Relaxed surfaces of SiNi6Cu3Ga2 (P-3m1)

Miller indices refer to the conventional cell with roughly a = 4.0 Å, c = 9.8 Å. A slab's termination, or an adsorbate's site, needn't be the most stable one. Unless it was free, the lattice is the bulk crystal's, which may come from another functional.

A (01-14) slab (15 Cu, 10 Ga, 30 Ni and 5 Si atoms), relaxed in r2SCAN:
60
Lattice="3.9761 0 0 0 16.8762 0 0 0 22.222" pbc="T T F"
Ga 1.988 2.827 6.971
Cu 1.988 11.212 7.02
Ga 1.988 13.94 6.986
Cu 1.988 16.79 7.024
Cu 1.988 5.727 7.075
Ni 0 1.432 7.176
Ni 0 4.198 7.22
Si 1.988 8.549 7.222
Ni 0 15.322 7.166
Ni 0 7.289 7.258
Ni 0 12.557 7.311
Ni 0 9.832 7.36
Ni 1.988 1.365 9.005
Ga 0 16.807 9.04
Cu 0 2.787 9.144
Ni 1.988 4.247 9.054
Ga 0 5.691 9.085
Ni 1.988 7.122 9.105
Ni 1.988 15.353 9.091
Ni 1.988 9.953 9.161
Si 0 11.269 9.197
Ni 1.988 12.603 9.178
Cu 0 14.029 9.15
Cu 0 8.492 9.315
Ga 1.988 2.782 11.028
Ni 0 4.261 11.048
Cu 1.988 16.829 11.003
Ni 0 1.278 11.07
Cu 1.988 5.628 11.111
Ni 0 12.703 11.104
Si 1.988 14.066 11.111
Ni 0 15.429 11.118
Ni 0 6.994 11.174
Ga 1.988 8.474 11.194
Ni 0 9.977 11.152
Cu 1.988 11.303 11.219
Cu 0 2.764 12.907
Ni 1.988 15.528 13.044
Si 0 16.863 13.025
Ni 1.988 1.303 13.061
Ni 1.988 4.134 13.117
Ga 0 5.564 13.137
Cu 0 8.469 13.078
Ni 1.988 12.778 13.131
Cu 0 14.103 13.072
Ni 1.988 7.009 13.168
Ni 1.988 9.891 13.217
Ga 0 11.325 13.182
Ni 0 1.423 14.862
Ni 0 15.575 14.911
Si 1.988 2.706 15
Ni 0 3.967 14.964
Ni 0 7.058 15.002
Ni 0 9.824 15.046
Cu 1.988 5.528 15.147
Ni 0 12.81 15.056
Cu 1.988 0.044 15.202
Cu 1.988 11.342 15.198
Ga 1.988 14.192 15.236
Ga 1.988 8.429 15.251

A (01-14) slab with C added as an adsorbate (1 C, 30 Cu, 20 Ga, 60 Ni and 10 Si atoms), relaxed in r2SCAN with the first 72 atoms held:
121
Lattice="7.9522 0 0 0 16.8762 0 0 0 22.222" pbc="T T F"
Ga 1.988 2.827 5.721
Ga 5.964 2.827 5.721
Ga 1.988 13.94 5.736
Ga 5.964 13.94 5.736
Cu 1.988 5.727 5.825
Cu 5.964 5.727 5.825
Cu 1.988 11.212 5.77
Cu 5.964 11.212 5.77
Cu 1.988 16.79 5.774
Cu 5.964 16.79 5.774
Ni 0 1.432 5.926
Ni 3.976 1.432 5.926
Ni 0 15.322 5.916
Ni 3.976 15.322 5.916
Ni 0 4.198 5.97
Ni 3.976 4.198 5.97
Ni 0 7.289 6.008
Ni 3.976 7.289 6.008
Si 1.988 8.549 5.972
Si 5.964 8.549 5.972
Ni 0 9.832 6.11
Ni 3.976 9.832 6.11
Ni 0 12.557 6.061
Ni 3.976 12.557 6.061
Ni 1.988 1.365 7.755
Ni 5.964 1.365 7.755
Ni 1.988 4.247 7.804
Ni 5.964 4.247 7.804
Ga 0 5.691 7.835
Ga 3.976 5.691 7.835
Ni 1.988 15.353 7.841
Ni 5.964 15.353 7.841
Ga 0 16.807 7.79
Ga 3.976 16.807 7.79
Cu 0 2.787 7.894
Cu 3.976 2.787 7.894
Ni 1.988 7.122 7.855
Ni 5.964 7.122 7.855
Ni 1.988 9.953 7.911
Ni 5.964 9.953 7.911
Si 0 11.269 7.947
Si 3.976 11.269 7.947
Ni 1.988 12.603 7.928
Ni 5.964 12.603 7.928
Cu 0 14.029 7.9
Cu 3.976 14.029 7.9
Cu 0 8.492 8.065
Cu 3.976 8.492 8.065
Ni 0 1.278 9.82
Ni 3.976 1.278 9.82
Ga 1.988 2.782 9.778
Ga 5.964 2.782 9.778
Ni 0 4.261 9.798
Ni 3.976 4.261 9.798
Cu 1.988 16.829 9.753
Cu 5.964 16.829 9.753
Cu 1.988 5.628 9.861
Cu 5.964 5.628 9.861
Ni 0 6.994 9.924
Ni 3.976 6.994 9.924
Ga 1.988 8.474 9.944
Ga 5.964 8.474 9.944
Ni 0 9.977 9.902
Ni 3.976 9.977 9.902
Ni 0 12.703 9.854
Ni 3.976 12.703 9.854
Si 1.988 14.066 9.861
Si 5.964 14.066 9.861
Ni 0 15.429 9.868
Ni 3.976 15.429 9.868
Cu 1.988 11.303 9.969
Cu 5.964 11.303 9.969
Cu 0 2.768 11.652
Cu 3.976 2.767 11.655
Si 0 0.006 11.761
Si 3.976 0.009 11.756
Ni 1.986 1.317 11.814
Ni 5.966 1.317 11.814
Cu 0 8.444 11.831
Cu 3.976 8.458 11.845
Cu 0 14.116 11.831
Cu 3.976 14.109 11.839
Ni 1.992 15.552 11.792
Ni 5.96 15.552 11.792
Ni 1.987 4.128 11.867
Ni 5.965 4.128 11.867
Ga 0 5.549 11.869
Ga 3.976 5.545 11.869
Ni 1.991 6.98 11.908
Ni 5.961 6.98 11.908
Ga 0 11.325 11.941
Ga 3.976 11.32 11.944
Ni 1.98 12.789 11.886
Ni 5.972 12.789 11.886
Ni 1.977 9.872 11.971
Ni 5.975 9.872 11.971
Ni 0 1.447 13.609
Ni 3.976 1.439 13.611
Ni 0 15.637 13.648
Ni 3.976 15.637 13.649
Ni 0 3.975 13.711
Ni 3.976 3.972 13.716
Ni 0 6.987 13.745
Ni 3.976 6.99 13.747
Si 1.988 2.719 13.761
Si 5.964 2.719 13.761
Ni 3.976 9.84 13.799
Ni 3.976 12.78 13.808
Cu 1.989 5.5 13.91
Cu 5.963 5.5 13.91
Ni 0 9.609 13.911
Ni 0 13.027 13.94
Cu 1.986 0.086 13.97
Cu 5.966 0.086 13.97
Ga 2.034 8.343 13.995
Ga 5.918 8.343 13.995
Cu 1.933 11.335 14.015
Cu 6.019 11.335 14.015
Ga 2.036 14.27 13.977
Ga 5.916 14.27 13.977
C 0 11.313 14.353

A (01-14) slab with C added as an adsorbate (1 C, 30 Cu, 20 Ga, 60 Ni and 10 Si atoms), relaxed in r2SCAN with the first 72 atoms held:
121
Lattice="7.9522 0 0 0 16.8762 0 0 0 22.222" pbc="T T F"
Ga 1.988 2.827 5.721
Ga 5.964 2.827 5.721
Ga 1.988 13.94 5.736
Ga 5.964 13.94 5.736
Cu 1.988 5.727 5.825
Cu 5.964 5.727 5.825
Cu 1.988 11.212 5.77
Cu 5.964 11.212 5.77
Cu 1.988 16.79 5.774
Cu 5.964 16.79 5.774
Ni 0 1.432 5.926
Ni 3.976 1.432 5.926
Ni 0 15.322 5.916
Ni 3.976 15.322 5.916
Ni 0 4.198 5.97
Ni 3.976 4.198 5.97
Ni 0 7.289 6.008
Ni 3.976 7.289 6.008
Si 1.988 8.549 5.972
Si 5.964 8.549 5.972
Ni 0 9.832 6.11
Ni 3.976 9.832 6.11
Ni 0 12.557 6.061
Ni 3.976 12.557 6.061
Ni 1.988 1.365 7.755
Ni 5.964 1.365 7.755
Ni 1.988 4.247 7.804
Ni 5.964 4.247 7.804
Ga 0 5.691 7.835
Ga 3.976 5.691 7.835
Ni 1.988 15.353 7.841
Ni 5.964 15.353 7.841
Ga 0 16.807 7.79
Ga 3.976 16.807 7.79
Cu 0 2.787 7.894
Cu 3.976 2.787 7.894
Ni 1.988 7.122 7.855
Ni 5.964 7.122 7.855
Ni 1.988 9.953 7.911
Ni 5.964 9.953 7.911
Si 0 11.269 7.947
Si 3.976 11.269 7.947
Ni 1.988 12.603 7.928
Ni 5.964 12.603 7.928
Cu 0 14.029 7.9
Cu 3.976 14.029 7.9
Cu 0 8.492 8.065
Cu 3.976 8.492 8.065
Ni 0 1.278 9.82
Ni 3.976 1.278 9.82
Ga 1.988 2.782 9.778
Ga 5.964 2.782 9.778
Ni 0 4.261 9.798
Ni 3.976 4.261 9.798
Cu 1.988 16.829 9.753
Cu 5.964 16.829 9.753
Cu 1.988 5.628 9.861
Cu 5.964 5.628 9.861
Ni 0 6.994 9.924
Ni 3.976 6.994 9.924
Ga 1.988 8.474 9.944
Ga 5.964 8.474 9.944
Ni 0 9.977 9.902
Ni 3.976 9.977 9.902
Ni 0 12.703 9.854
Ni 3.976 12.703 9.854
Si 1.988 14.066 9.861
Si 5.964 14.066 9.861
Ni 0 15.429 9.868
Ni 3.976 15.429 9.868
Cu 1.988 11.303 9.969
Cu 5.964 11.303 9.969
Cu 3.983 2.745 11.649
Cu 7.938 2.746 11.649
Ni 1.984 1.288 11.813
Ni 5.96 1.274 11.809
Ni 1.984 4.091 11.826
Cu 3.985 8.482 11.831
Cu 7.936 8.482 11.832
Cu 3.973 14.113 11.815
Cu 7.946 14.113 11.815
Ni 1.984 15.529 11.794
Ni 5.96 15.529 11.799
Si 0 16.849 11.758
Si 3.968 16.849 11.758
Ni 5.96 4.122 11.891
Ga 3.974 5.555 11.908
Ga 7.946 5.554 11.909
Ni 5.961 7.01 11.911
Ga 0.007 11.353 11.915
Ga 3.961 11.353 11.916
Ni 1.983 12.808 11.873
Ni 5.96 12.799 11.865
Ni 1.984 7.02 12.014
Ni 1.984 9.895 11.971
Ni 5.96 9.926 11.981
Ni 0.001 1.38 13.598
Ni 3.964 1.38 13.598
Si 1.982 2.676 13.744
Ni 4.037 3.904 13.704
Ni 7.88 3.904 13.704
Ni 3.973 15.577 13.66
Ni 7.943 15.577 13.66
Si 5.958 2.628 13.756
Ni 0.169 7.116 13.803
Ni 3.798 7.115 13.803
Ni 4.071 9.902 13.785
Ni 7.846 9.903 13.786
Ni 0 12.845 13.8
Ni 3.963 12.845 13.8
Cu 5.959 5.618 13.887
Cu 1.982 0.028 13.972
Cu 5.958 0.034 13.973
Cu 1.983 5.167 14.043
C 1.983 7.028 13.999
Ga 5.959 8.389 13.962
Cu 1.982 11.421 13.953
Cu 5.958 11.444 13.956
Ga 1.982 14.212 14.001
Ga 5.958 14.204 13.998
Ga 1.982 8.999 14.374

A (01-14) slab with CH3 added as an adsorbate (1 C, 30 Cu, 20 Ga, 3 H, 60 Ni and 10 Si atoms), relaxed in r2SCAN with the first 72 atoms held:
124
Lattice="7.9522 0 0 0 16.8762 0 0 0 22.222" pbc="T T F"
Ga 1.988 2.827 5.721
Ga 5.964 2.827 5.721
Ga 1.988 13.94 5.736
Ga 5.964 13.94 5.736
Cu 1.988 5.727 5.825
Cu 5.964 5.727 5.825
Cu 1.988 11.212 5.77
Cu 5.964 11.212 5.77
Cu 1.988 16.79 5.774
Cu 5.964 16.79 5.774
Ni 0 1.432 5.926
Ni 3.976 1.432 5.926
Ni 0 15.322 5.916
Ni 3.976 15.322 5.916
Ni 0 4.198 5.97
Ni 3.976 4.198 5.97
Ni 0 7.289 6.008
Ni 3.976 7.289 6.008
Si 1.988 8.549 5.972
Si 5.964 8.549 5.972
Ni 0 9.832 6.11
Ni 3.976 9.832 6.11
Ni 0 12.557 6.061
Ni 3.976 12.557 6.061
Ni 1.988 1.365 7.755
Ni 5.964 1.365 7.755
Ni 1.988 4.247 7.804
Ni 5.964 4.247 7.804
Ga 0 5.691 7.835
Ga 3.976 5.691 7.835
Ni 1.988 15.353 7.841
Ni 5.964 15.353 7.841
Ga 0 16.807 7.79
Ga 3.976 16.807 7.79
Cu 0 2.787 7.894
Cu 3.976 2.787 7.894
Ni 1.988 7.122 7.855
Ni 5.964 7.122 7.855
Ni 1.988 9.953 7.911
Ni 5.964 9.953 7.911
Si 0 11.269 7.947
Si 3.976 11.269 7.947
Ni 1.988 12.603 7.928
Ni 5.964 12.603 7.928
Cu 0 14.029 7.9
Cu 3.976 14.029 7.9
Cu 0 8.492 8.065
Cu 3.976 8.492 8.065
Ni 0 1.278 9.82
Ni 3.976 1.278 9.82
Ga 1.988 2.782 9.778
Ga 5.964 2.782 9.778
Ni 0 4.261 9.798
Ni 3.976 4.261 9.798
Cu 1.988 16.829 9.753
Cu 5.964 16.829 9.753
Cu 1.988 5.628 9.861
Cu 5.964 5.628 9.861
Ni 0 6.994 9.924
Ni 3.976 6.994 9.924
Ga 1.988 8.474 9.944
Ga 5.964 8.474 9.944
Ni 0 9.977 9.902
Ni 3.976 9.977 9.902
Ni 0 12.703 9.854
Ni 3.976 12.703 9.854
Si 1.988 14.066 9.861
Si 5.964 14.066 9.861
Ni 0 15.429 9.868
Ni 3.976 15.429 9.868
Cu 1.988 11.303 9.969
Cu 5.964 11.303 9.969
Cu 0.029 2.764 11.659
Cu 4.004 2.764 11.654
Ni 2.02 1.305 11.811
Ni 5.993 1.306 11.811
Cu 4.004 8.452 11.811
Cu 4.004 14.123 11.806
Ni 2.006 15.533 11.79
Ni 6.005 15.534 11.785
Si 0.029 16.871 11.767
Si 4.004 16.866 11.773
Ni 2.019 4.132 11.865
Ni 5.993 4.132 11.865
Ga 0.029 5.556 11.88
Ga 4.005 5.562 11.886
Ni 2.01 7.003 11.913
Ni 6.003 7 11.908
Cu 0.026 8.509 11.889
Ni 2.023 9.89 11.947
Ni 5.98 9.896 11.947
Ga 0.026 11.326 11.93
Ni 2.028 12.776 11.866
Ni 5.972 12.773 11.863
Cu 0.027 14.059 11.881
Ga 4.012 11.323 11.964
Ni 0.048 1.425 13.613
Ni 4.024 1.431 13.61
Ni 0.048 3.971 13.716
Ni 4.024 3.965 13.712
Ni 4.024 7.054 13.746
Ni 0.054 15.599 13.657
Ni 4.027 15.585 13.657
Si 2.035 2.711 13.751
Si 6.014 2.71 13.752
Ni 0.052 7.03 13.752
Ni 4.037 9.751 13.783
Ni 4.042 12.886 13.794
Cu 2.042 5.521 13.897
Cu 6.007 5.522 13.895
Ni 0.078 9.944 13.911
Cu 2.166 11.342 13.912
Ni 0.077 12.695 13.923
Ga 6.045 14.21 13.943
Cu 2.044 0.054 13.953
Cu 6.011 0.053 13.95
Ga 2.024 8.419 13.975
Ga 6.04 8.413 13.957
Cu 5.97 11.339 13.969
Ga 2.026 14.202 13.961
C 7.543 11.326 15.488
H 0.141 10.437 15.861
H 0.15 12.187 15.903
H 6.575 11.319 16.014

A (01-14) slab with CH3 added as an adsorbate (1 C, 30 Cu, 20 Ga, 3 H, 60 Ni and 10 Si atoms), relaxed in r2SCAN with the first 72 atoms held:
124
Lattice="7.9522 0 0 0 16.8762 0 0 0 22.222" pbc="T T F"
Ga 1.988 2.827 5.721
Ga 5.964 2.827 5.721
Ga 1.988 13.94 5.736
Ga 5.964 13.94 5.736
Cu 1.988 5.727 5.825
Cu 5.964 5.727 5.825
Cu 1.988 11.212 5.77
Cu 5.964 11.212 5.77
Cu 1.988 16.79 5.774
Cu 5.964 16.79 5.774
Ni 0 1.432 5.926
Ni 3.976 1.432 5.926
Ni 0 15.322 5.916
Ni 3.976 15.322 5.916
Ni 0 4.198 5.97
Ni 3.976 4.198 5.97
Ni 0 7.289 6.008
Ni 3.976 7.289 6.008
Si 1.988 8.549 5.972
Si 5.964 8.549 5.972
Ni 0 9.832 6.11
Ni 3.976 9.832 6.11
Ni 0 12.557 6.061
Ni 3.976 12.557 6.061
Ni 1.988 1.365 7.755
Ni 5.964 1.365 7.755
Ni 1.988 4.247 7.804
Ni 5.964 4.247 7.804
Ga 0 5.691 7.835
Ga 3.976 5.691 7.835
Ni 1.988 15.353 7.841
Ni 5.964 15.353 7.841
Ga 0 16.807 7.79
Ga 3.976 16.807 7.79
Cu 0 2.787 7.894
Cu 3.976 2.787 7.894
Ni 1.988 7.122 7.855
Ni 5.964 7.122 7.855
Ni 1.988 9.953 7.911
Ni 5.964 9.953 7.911
Si 0 11.269 7.947
Si 3.976 11.269 7.947
Ni 1.988 12.603 7.928
Ni 5.964 12.603 7.928
Cu 0 14.029 7.9
Cu 3.976 14.029 7.9
Cu 0 8.492 8.065
Cu 3.976 8.492 8.065
Ni 0 1.278 9.82
Ni 3.976 1.278 9.82
Ga 1.988 2.782 9.778
Ga 5.964 2.782 9.778
Ni 0 4.261 9.798
Ni 3.976 4.261 9.798
Cu 1.988 16.829 9.753
Cu 5.964 16.829 9.753
Cu 1.988 5.628 9.861
Cu 5.964 5.628 9.861
Ni 0 6.994 9.924
Ni 3.976 6.994 9.924
Ga 1.988 8.474 9.944
Ga 5.964 8.474 9.944
Ni 0 9.977 9.902
Ni 3.976 9.977 9.902
Ni 0 12.703 9.854
Ni 3.976 12.703 9.854
Si 1.988 14.066 9.861
Si 5.964 14.066 9.861
Ni 0 15.429 9.868
Ni 3.976 15.429 9.868
Cu 1.988 11.303 9.969
Cu 5.964 11.303 9.969
Cu 0 2.763 11.659
Cu 3.976 2.764 11.655
Ni 1.99 1.305 11.811
Ni 5.963 1.305 11.811
Cu 3.976 8.451 11.812
Ni 2.005 12.782 11.85
Ni 5.948 12.782 11.85
Cu 3.976 14.127 11.805
Ni 1.974 15.533 11.791
Ni 5.978 15.533 11.791
Si 0 16.871 11.768
Si 3.976 16.865 11.774
Ni 1.99 4.131 11.865
Ni 5.963 4.131 11.865
Ga 0 5.556 11.88
Ga 3.976 5.561 11.884
Ni 1.979 7.001 11.911
Ni 5.973 7.001 11.911
Cu 0 8.511 11.889
Ga 0 11.324 11.93
Cu 0 14.054 11.888
Ni 1.998 9.893 11.95
Ni 5.955 9.893 11.95
Ga 3.976 11.328 11.961
Ni 0 1.425 13.613
Ni 3.976 1.43 13.609
Ni 0 3.971 13.716
Ni 3.976 3.965 13.712
Ni 0 7.031 13.749
Ni 3.976 7.048 13.747
Ni 0 15.598 13.658
Ni 3.976 15.583 13.658
Si 1.987 2.71 13.752
Si 5.966 2.71 13.752
Ni 3.976 9.758 13.781
Ni 3.976 12.894 13.793
Cu 1.993 5.521 13.896
Cu 5.96 5.521 13.896
Ni 0 9.938 13.918
Cu 2.088 11.355 13.921
Cu 5.864 11.355 13.921
Ni 0 12.653 13.939
Cu 1.992 0.052 13.952
Cu 5.96 0.052 13.952
Ga 1.974 8.416 13.966
Ga 5.978 8.416 13.966
Ga 1.958 14.197 13.955
Ga 5.994 14.197 13.955
C 0 11.383 15.548
H 0 10.263 15.709
H 0.881 11.71 16.109
H 7.071 11.71 16.109

A (01-14) slab with CH3 added as an adsorbate (1 C, 30 Cu, 20 Ga, 3 H, 60 Ni and 10 Si atoms), relaxed in r2SCAN with the first 72 atoms held:
124
Lattice="7.9522 0 0 0 16.8762 0 0 0 22.222" pbc="T T F"
Ga 1.988 2.827 5.721
Ga 5.964 2.827 5.721
Ga 1.988 13.94 5.736
Ga 5.964 13.94 5.736
Cu 1.988 5.727 5.825
Cu 5.964 5.727 5.825
Cu 1.988 11.212 5.77
Cu 5.964 11.212 5.77
Cu 1.988 16.79 5.774
Cu 5.964 16.79 5.774
Ni 0 1.432 5.926
Ni 3.976 1.432 5.926
Ni 0 15.322 5.916
Ni 3.976 15.322 5.916
Ni 0 4.198 5.97
Ni 3.976 4.198 5.97
Ni 0 7.289 6.008
Ni 3.976 7.289 6.008
Si 1.988 8.549 5.972
Si 5.964 8.549 5.972
Ni 0 9.832 6.11
Ni 3.976 9.832 6.11
Ni 0 12.557 6.061
Ni 3.976 12.557 6.061
Ni 1.988 1.365 7.755
Ni 5.964 1.365 7.755
Ni 1.988 4.247 7.804
Ni 5.964 4.247 7.804
Ga 0 5.691 7.835
Ga 3.976 5.691 7.835
Ni 1.988 15.353 7.841
Ni 5.964 15.353 7.841
Ga 0 16.807 7.79
Ga 3.976 16.807 7.79
Cu 0 2.787 7.894
Cu 3.976 2.787 7.894
Ni 1.988 7.122 7.855
Ni 5.964 7.122 7.855
Ni 1.988 9.953 7.911
Ni 5.964 9.953 7.911
Si 0 11.269 7.947
Si 3.976 11.269 7.947
Ni 1.988 12.603 7.928
Ni 5.964 12.603 7.928
Cu 0 14.029 7.9
Cu 3.976 14.029 7.9
Cu 0 8.492 8.065
Cu 3.976 8.492 8.065
Ni 0 1.278 9.82
Ni 3.976 1.278 9.82
Ga 1.988 2.782 9.778
Ga 5.964 2.782 9.778
Ni 0 4.261 9.798
Ni 3.976 4.261 9.798
Cu 1.988 16.829 9.753
Cu 5.964 16.829 9.753
Cu 1.988 5.628 9.861
Cu 5.964 5.628 9.861
Ni 0 6.994 9.924
Ni 3.976 6.994 9.924
Ga 1.988 8.474 9.944
Ga 5.964 8.474 9.944
Ni 0 9.977 9.902
Ni 3.976 9.977 9.902
Ni 0 12.703 9.854
Ni 3.976 12.703 9.854
Si 1.988 14.066 9.861
Si 5.964 14.066 9.861
Ni 0 15.429 9.868
Ni 3.976 15.429 9.868
Cu 1.988 11.303 9.969
Cu 5.964 11.303 9.969
Cu 3.925 2.749 11.647
Cu 7.903 2.807 11.706
Ni 1.922 1.297 11.799
Ni 5.915 1.299 11.806
Ni 1.952 4.144 11.848
Cu 3.924 8.484 11.811
Cu 3.917 14.105 11.82
Cu 7.892 14.1 11.823
Ni 1.928 15.527 11.793
Ni 5.908 15.527 11.792
Si 3.922 16.856 11.768
Si 7.896 16.863 11.78
Ni 5.899 4.138 11.853
Ga 3.914 5.567 11.912
Ga 7.901 5.563 11.878
Ni 1.948 7 11.9
Ni 5.904 7.002 11.901
Cu 7.899 8.41 11.902
Ga 3.921 11.323 11.933
Ga 7.897 11.332 11.924
Ni 1.932 12.78 11.879
Ni 5.902 12.778 11.88
Ni 1.917 9.892 11.956
Ni 5.918 9.892 11.962
Ni 3.887 1.398 13.601
Ni 7.859 1.444 13.618
Si 1.884 2.695 13.709
Si 5.87 2.703 13.728
Ni 3.869 3.919 13.703
Ni 3.871 7.12 13.739
Ni 3.882 15.575 13.661
Ni 7.86 15.57 13.662
Ni 7.833 4.066 13.826
Ni 3.881 9.821 13.791
Ni 7.854 9.853 13.798
Ni 3.88 12.818 13.803
Ni 7.855 12.805 13.807
Cu 1.888 0.043 13.943
Cu 5.878 0.04 13.946
Cu 1.931 5.516 13.927
Cu 5.743 5.523 13.869
Ni 7.829 6.9 13.878
Cu 1.9 11.345 13.944
Cu 5.861 11.346 13.947
Ga 1.861 8.433 13.957
Ga 5.885 8.429 13.972
Ga 1.891 14.189 13.99
Ga 5.868 14.19 13.988
C 0.381 5.511 15.427
H 7.783 4.624 15.793
H 7.788 6.377 15.85
H 1.35 5.493 15.951

A (11-20) slab (15 Cu, 10 Ga, 30 Ni and 5 Si atoms), relaxed in r2SCAN:
60
Lattice="6.8868 0 0 0 9.7516 0 0 0 22.0922" pbc="T T F"
Ga 2.287 3.218 6.914
Ga 4.599 6.533 6.914
Cu 4.579 1.643 6.988
Cu 0 4.876 6.959
Cu 2.308 8.109 6.988
Ni 4.539 4.108 7.127
Ni 2.348 5.644 7.127
Si 0 0 7.16
Ni 0.044 2.318 7.159
Ni 6.843 7.433 7.159
Ni 2.228 0.781 7.255
Ni 4.659 8.971 7.255
Ni 3.41 2.377 9.008
Ga 5.712 3.253 9.023
Ni 1.134 4.062 8.998
Ni 5.753 5.69 8.998
Ga 1.175 6.498 9.023
Ni 3.477 7.375 9.008
Si 3.443 0 9.064
Ni 5.702 0.782 9.101
Cu 3.443 4.876 9.09
Ni 1.185 8.97 9.101
Cu 1.111 1.637 9.166
Cu 5.776 8.115 9.166
Si 0 0 11.046
Ni 2.301 0.706 11.046
Cu 4.512 1.682 11.046
Ni 6.783 2.407 11.046
Ga 2.26 3.229 11.046
Ni 4.593 4.081 11.046
Cu 0 4.876 11.046
Ni 2.294 5.67 11.046
Ga 4.627 6.523 11.046
Ni 0.104 7.344 11.046
Cu 2.375 8.07 11.046
Ni 4.586 9.045 11.046
Cu 1.111 1.637 12.926
Cu 5.776 8.115 12.926
Si 3.443 0 13.028
Ni 5.702 0.782 12.992
Cu 3.443 4.876 13.002
Ni 1.185 8.97 12.992
Ni 3.41 2.377 13.084
Ga 5.712 3.253 13.069
Ni 1.134 4.062 13.094
Ni 5.753 5.69 13.094
Ga 1.175 6.498 13.069
Ni 3.477 7.375 13.084
Ni 2.228 0.781 14.837
Ni 4.659 8.971 14.837
Si 0 0 14.932
Ni 0.044 2.318 14.933
Ni 6.843 7.433 14.933
Ni 4.539 4.108 14.965
Ni 2.348 5.644 14.965
Cu 4.579 1.643 15.104
Cu 0 4.876 15.133
Cu 2.308 8.109 15.104
Ga 2.287 3.218 15.178
Ga 4.599 6.533 15.178

A (11-20) slab with C added as an adsorbate (1 C, 15 Cu, 10 Ga, 30 Ni and 5 Si atoms), relaxed in r2SCAN with the first 36 atoms held:
61
Lattice="6.8868 0 0 0 9.7516 0 0 0 22.0922" pbc="T T F"
Cu 4.579 1.643 5.738
Ga 2.287 3.218 5.664
Cu 0 4.876 5.709
Ga 4.599 6.533 5.664
Cu 2.308 8.109 5.738
Si 0 0 5.91
Ni 0.044 2.318 5.909
Ni 4.539 4.108 5.877
Ni 2.348 5.644 5.877
Ni 6.843 7.433 5.909
Ni 2.228 0.781 6.005
Ni 4.659 8.971 6.005
Ni 1.134 4.062 7.748
Ni 5.753 5.69 7.748
Si 3.443 0 7.814
Ni 3.41 2.377 7.758
Ga 5.712 3.253 7.773
Cu 3.443 4.876 7.84
Ga 1.175 6.498 7.773
Ni 3.477 7.375 7.758
Ni 5.702 0.782 7.851
Cu 1.111 1.637 7.916
Cu 5.776 8.115 7.916
Ni 1.185 8.97 7.851
Si 0 0 9.796
Ni 2.301 0.706 9.796
Cu 4.512 1.682 9.796
Ni 6.783 2.407 9.796
Ga 2.26 3.229 9.796
Ni 4.593 4.081 9.796
Cu 0 4.876 9.796
Ni 2.294 5.67 9.796
Ga 4.627 6.523 9.796
Ni 0.104 7.344 9.796
Cu 2.375 8.07 9.796
Ni 4.586 9.045 9.796
Cu 1.092 1.612 11.7
Cu 5.755 8.06 11.7
Ni 1.172 8.93 11.702
Ni 5.712 0.733 11.78
Ni 3.392 2.352 11.823
Ga 5.678 3.203 11.828
Ni 1.08 4.023 11.825
Cu 3.387 4.849 11.765
Ga 1.12 6.457 11.785
Ni 3.428 7.36 11.819
Si 3.452 9.736 11.752
Ni 5.687 5.625 11.884
Ni 2.249 0.651 13.563
Ni 4.597 8.938 13.592
Ni 2.162 5.589 13.703
Ni 6.763 7.206 13.704
Si 0.027 9.482 13.685
Ni 0.093 2.014 13.847
Ni 4.32 4.163 13.845
Cu 4.496 1.622 13.935
Ga 2.199 3.117 13.897
Ga 4.428 6.546 13.927
Cu 2.205 8.02 13.869
Cu 6.801 4.653 13.97
C 5.665 3.116 14.297

A (11-20) slab with C added as an adsorbate (1 C, 15 Cu, 10 Ga, 30 Ni and 5 Si atoms), relaxed in r2SCAN with the first 36 atoms held:
61
Lattice="6.8868 0 0 0 9.7516 0 0 0 22.0922" pbc="T T F"
Cu 4.579 1.643 5.738
Ga 2.287 3.218 5.664
Cu 0 4.876 5.709
Ga 4.599 6.533 5.664
Cu 2.308 8.109 5.738
Si 0 0 5.91
Ni 0.044 2.318 5.909
Ni 4.539 4.108 5.877
Ni 2.348 5.644 5.877
Ni 6.843 7.433 5.909
Ni 2.228 0.781 6.005
Ni 4.659 8.971 6.005
Ni 1.134 4.062 7.748
Ni 5.753 5.69 7.748
Si 3.443 0 7.814
Ni 3.41 2.377 7.758
Ga 5.712 3.253 7.773
Cu 3.443 4.876 7.84
Ga 1.175 6.498 7.773
Ni 3.477 7.375 7.758
Ni 5.702 0.782 7.851
Cu 1.111 1.637 7.916
Cu 5.776 8.115 7.916
Ni 1.185 8.97 7.851
Si 0 0 9.796
Ni 2.301 0.706 9.796
Cu 4.512 1.682 9.796
Ni 6.783 2.407 9.796
Ga 2.26 3.229 9.796
Ni 4.593 4.081 9.796
Cu 0 4.876 9.796
Ni 2.294 5.67 9.796
Ga 4.627 6.523 9.796
Ni 0.104 7.344 9.796
Cu 2.375 8.07 9.796
Ni 4.586 9.045 9.796
Cu 1.092 1.669 11.693
Cu 5.827 8.125 11.692
Si 3.46 0.023 11.774
Ni 5.68 0.771 11.761
Ga 5.696 3.256 11.783
Ni 1.13 4.103 11.814
Cu 3.46 4.9 11.774
Ni 5.791 5.693 11.814
Ga 1.225 6.538 11.784
Ni 1.239 9.02 11.765
Ni 3.394 2.373 11.876
Ni 3.526 7.429 11.879
Si 0.022 0.026 13.675
Ni 6.839 2.41 13.669
Ni 4.566 4.029 13.715
Ni 2.363 5.778 13.717
Ni 0.089 7.395 13.668
Ni 2.073 0.994 13.761
Ni 4.856 8.812 13.759
Ga 2.221 3.392 13.916
Cu 0.021 4.902 13.893
Ga 4.708 6.414 13.916
Cu 4.579 1.565 13.95
Cu 2.348 8.24 13.954
C 3.464 0.027 14.245
